Relaxed point defects in DyGa3 (Pm-3m)

Each is one defect in a periodic cell, named by the atoms that it adds and removes. Nearby atoms may have rearranged, and its site needn't be the most stable one. Unless it was free, the lattice is the bulk crystal's, which may come from another functional.

One interstitial H atom (Dy2Ga6H), relaxed in r2SCAN with the lattice free:
9
Lattice="0.0915 4.3048 -4.2511 0.0915 4.3049 4.2511 4.2134 -4.2135 0" pbc="T T T"
Ga 2.143 2.167 -4.033
Ga 2.276 0.147 -2.157
Ga 4.163 2.034 -2.157
Ga 2.143 2.167 -0.282
Dy 4.272 0.038 0.089
Ga 2.003 0.22 2.094
Ga 4.09 2.307 2.094
H 0.765 3.545 2.094
Dy 4.272 0.038 4.098
